Relaxed surfaces of Zr2TiO6 (P42/mnm)

Miller indices refer to the conventional cell with roughly a = 4.8 Å, c = 9.5 Å. A slab's termination, or an adsorbate's site, needn't be the most stable one. Unless it was free, the lattice is the bulk crystal's, which may come from another functional.

A (100) slab (36 O, 6 Ti and 12 Zr atoms), relaxed in r2SCAN:
54
Lattice="4.7763 0 0 0 9.4725 0 0 0 28.8979" pbc="T T F"
O 0.507 4.736 7.402
O 0.785 1.454 7.563
O 0.785 8.019 7.563
Ti 0.235 0 8.517
Zr 0.124 3.111 8.479
Zr 0.124 6.361 8.479
O 3.737 1.514 9.282
O 3.737 7.959 9.282
O 3.673 4.736 9.424
O 1.399 0 9.945
O 1.445 3.232 9.952
O 1.445 6.24 9.952
Ti 2.478 4.736 10.829
Zr 2.49 1.589 10.865
Zr 2.49 7.884 10.865
O 3.409 0 11.81
O 3.317 3.258 11.765
O 3.317 6.215 11.765
O 0.934 1.493 12.341
O 0.979 4.736 12.287
O 0.934 7.979 12.341
Ti 0.085 0 13.275
Zr 0.072 3.152 13.25
Zr 0.072 6.321 13.25
O 3.881 1.493 14.145
O 3.881 7.98 14.145
O 3.812 4.736 14.237
O 1.424 0 14.661
O 1.493 3.243 14.753
O 1.493 6.229 14.753
Zr 2.46 1.585 15.648
Ti 2.473 4.736 15.623
Zr 2.46 7.888 15.648
O 3.367 0 16.611
O 3.322 3.243 16.557
O 3.322 6.23 16.557
O 0.929 1.479 17.133
O 1.021 4.736 17.088
O 0.929 7.994 17.133
Zr 0.102 3.148 18.033
Zr 0.102 6.325 18.033
Ti 0.09 0 18.069
O 3.834 1.504 18.946
O 3.834 7.968 18.946
O 3.787 4.736 18.953
O 1.285 0 19.474
O 1.349 3.222 19.616
O 1.349 6.25 19.616
Zr 2.512 1.625 20.419
Ti 2.623 4.736 20.381
Zr 2.512 7.847 20.419
O 3.173 3.283 21.335
O 3.173 6.19 21.335
O 2.895 0 21.496

A (101) slab (36 O, 6 Ti and 12 Zr atoms), relaxed in r2SCAN:
54
Lattice="4.7763 0 0 0 10.6086 0 0 0 27.7944" pbc="T T F"
O 1.966 4.752 7.268
O 3.565 1.725 7.488
Ti 2.523 3.153 7.947
O 1.683 7.771 8.635
Zr 4.652 0.738 8.914
O 1.088 2.551 8.885
Zr 2.285 5.943 8.895
O 3.919 9.569 8.974
O 3.454 4.147 9.175
Zr 2.479 8.819 10.114
O 1.534 0.112 10.204
O 0.974 5.354 10.258
O 3.807 1.654 10.445
O 3.495 6.917 10.411
Zr 0.056 3.482 10.568
O 0.981 8.054 11.6
O 1.55 2.73 11.699
Ti 0.032 6.427 11.712
Ti 2.396 0.888 11.766
O 3.349 9.869 11.878
O 3.959 4.601 11.997
O 1.048 0.344 12.98
O 1.507 5.664 13.035
O 3.424 1.926 13.18
Zr 2.448 3.809 13.221
O 3.923 7.237 13.227
Zr 0.016 9.123 13.185
Zr 0.06 1.352 14.574
O 1.036 3.234 14.615
Zr 2.404 6.646 14.61
O 1.535 8.532 14.567
O 3.436 4.817 14.814
O 3.895 10.106 14.76
O 1.571 0.56 15.798
O 0.96 5.901 15.916
Ti 0.008 4.273 16.028
O 3.938 2.431 16.096
Ti 2.42 9.342 16.082
O 3.369 7.716 16.195
Zr 2.444 1.679 17.227
O 1.419 3.506 17.35
O 1.107 8.853 17.383
O 3.362 10.415 17.537
O 3.922 5.049 17.591
Zr 0.091 6.95 17.68
O 1.065 1.013 18.619
O 1.531 6.2 18.821
O 3.476 2.61 18.91
Zr 2.264 4.423 18.881
Zr 4.674 9.826 18.899
O 4.072 7.998 19.159
Ti 0.134 2.007 19.848
O 1.176 3.435 20.306
O 4.354 0.409 20.527

A (102) slab (48 O, 8 Ti and 16 Zr atoms), relaxed in r2SCAN with the first 29 atoms held:
72
Lattice="4.7763 0 0 0 13.4529 0 0 0 28.8552" pbc="T T F"
O 0.979 0.638 11.838
Zr 2.388 9.481 11.971
O 3.868 4.974 12.107
O 3.296 2.045 12.545
Ti 0 6.67 12.527
O 1.48 11.295 12.51
O 0.908 8.365 12.947
Zr 2.388 3.859 13.084
O 3.798 12.701 13.216
O 1.41 5.669 13.52
Zr 0 1.059 13.652
O 3.296 10.005 13.789
O 0.908 2.872 14.191
O 3.868 7.076 14.226
Ti 2.388 11.701 14.209
O 1.48 13.396 14.629
Zr 0 8.889 14.765
O 3.367 4.279 14.898
O 0.979 10.7 15.201
Zr 2.388 6.09 15.334
O 3.868 1.583 15.47
Ti 0 3.278 15.89
O 1.48 7.903 15.873
O 3.296 12.106 15.908
O 0.908 4.974 16.311
Zr 2.388 0.467 16.447
O 3.798 9.31 16.579
O 1.41 2.278 16.883
Zr 0 11.12 17.015
O 3.514 0.623 7.452
O 3.665 11.097 8.182
O 0.526 3.808 8.306
Zr 4.647 1.964 8.408
Zr 2.639 12.721 8.663
O 3.938 8.415 8.792
O 1.437 1.107 9.217
O 3.164 5.512 9.284
Ti 4.644 9.993 9.289
O 1.024 11.771 9.589
Zr 2.552 7.289 9.764
O 3.685 2.678 9.973
Zr 4.725 4.591 10.07
O 1.484 9.121 10.114
O 3.454 13.427 10.322
O 0.851 6.358 10.751
Ti 2.291 1.724 10.898
O 3.884 10.488 10.912
O 1.425 3.323 11.252
Zr 0.105 12.308 11.365
O 3.348 7.686 11.552
O 3.342 6.646 17.122
O 0.882 12.928 17.493
O 3.854 3.644 17.626
Ti 2.526 8.311 17.619
Zr 4.714 5.427 18.05
O 1.479 10.009 18.007
O 3.269 0.779 18.342
O 1.076 7.27 18.569
Zr 2.363 2.552 18.911
O 3.859 11.571 18.851
O 1.515 4.539 19.016
Ti 0.167 13.355 19.155
O 3.371 8.703 19.284
O 0.771 1.526 19.596
Zr 2.23 10.626 19.741
O 3.829 5.98 19.894
O 1.265 12.304 20.186
Zr 0.294 7.75 20.304
Ti 2.375 5.089 20.539
O 2.896 3.364 20.714
O 1.149 9.398 20.92
O 1.318 6.329 21.367
